Relaxed surfaces of GaNSm (P4/nmm)

Miller indices refer to the conventional cell with roughly a = 3.6 Å, c = 7.3 Å. A slab's termination, or an adsorbate's site, needn't be the most stable one. Unless it was free, the lattice is the bulk crystal's, which may come from another functional.

A (110) slab (10 Ga, 10 N and 10 Sm atoms), relaxed in r2SCAN:
30
Lattice="5.1603 0 0 0 7.3473 0 0 0 25.7806" pbc="T T F"
Ga 2.58 3.127 7.651
Ga 0 4.22 7.651
Sm 0 1.177 7.829
Sm 2.58 6.17 7.829
N 2.58 1.17 7.852
N 0 6.177 7.852
N 0 1.208 10.252
Sm 2.58 1.218 10.337
Ga 0 3.19 10.265
Ga 2.58 4.157 10.265
Sm 0 6.13 10.337
N 2.58 6.14 10.252
Sm 0 1.199 12.89
N 2.58 1.211 12.89
Ga 2.58 3.195 12.89
Ga 0 4.153 12.89
N 0 6.137 12.89
Sm 2.58 6.149 12.89
Sm 2.58 1.218 15.444
Sm 0 6.13 15.444
N 0 1.208 15.529
Ga 0 3.19 15.515
Ga 2.58 4.157 15.515
N 2.58 6.14 15.529
N 2.58 1.17 17.928
N 0 6.177 17.928
Sm 0 1.177 17.951
Sm 2.58 6.17 17.951
Ga 2.58 3.127 18.129
Ga 0 4.22 18.129

A (001) slab (4 Ga, 4 N and 4 Sm atoms), relaxed in r2SCAN with the first 4 atoms held:
12
Lattice="3.6489 0 0 0 3.6489 0 0 0 28.1805" pbc="T T F"
Sm 0.912 0.912 13.087
N 2.737 2.737 13.103
Ga 2.737 2.737 15.077
Ga 0.912 0.912 16.059
Ga 2.737 2.737 7.266
Ga 0.912 0.912 8.711
Sm 2.737 2.737 10.643
N 0.912 0.912 10.784
Sm 2.737 2.737 18.035
N 0.912 0.912 18.068
N 2.737 2.737 20.349
Sm 0.912 0.912 20.405

A (210) slab (14 Ga, 14 N and 14 Sm atoms), relaxed in r2SCAN:
42
Lattice="7.3473 0 0 0 8.1591 0 0 0 26.0668" pbc="T T F"
Ga 2.981 7.856 7.518
Sm 6.154 7.992 7.826
N 1.07 8 7.906
Ga 4.151 2.097 8.508
N 6.125 2.003 8.7
Sm 1.204 2.074 8.699
Ga 3.121 4.46 9.331
N 1.16 4.437 9.515
Sm 6.154 4.386 9.467
Ga 4.123 6.851 9.995
N 6.105 6.938 10.027
Sm 1.185 6.87 10.052
Ga 3.17 1.141 10.965
N 1.196 1.23 10.985
Sm 6.121 1.191 11.055
Ga 4.138 3.704 11.831
N 6.121 3.687 11.752
Sm 1.207 3.687 11.873
Ga 3.186 6.194 12.533
N 1.203 6.149 12.6
Sm 6.151 6.139 12.642
Sm 1.196 0.388 13.424
Ga 4.161 0.333 13.534
N 6.144 0.379 13.467
Ga 3.21 2.824 14.236
Sm 6.14 2.841 14.194
N 1.226 2.84 14.315
Sm 1.226 5.336 15.012
N 6.152 5.297 15.082
Ga 4.178 5.387 15.102
N 1.242 7.749 16.039
Sm 6.162 7.816 16.015
Ga 3.224 7.836 16.072
Sm 1.193 2.142 16.6
N 6.187 2.091 16.551
Ga 4.226 2.067 16.736
N 1.222 4.525 17.367
Sm 6.143 4.453 17.368
Ga 3.197 4.43 17.559
Sm 1.194 6.695 18.24
N 6.277 6.687 18.161
Ga 4.366 6.83 18.549
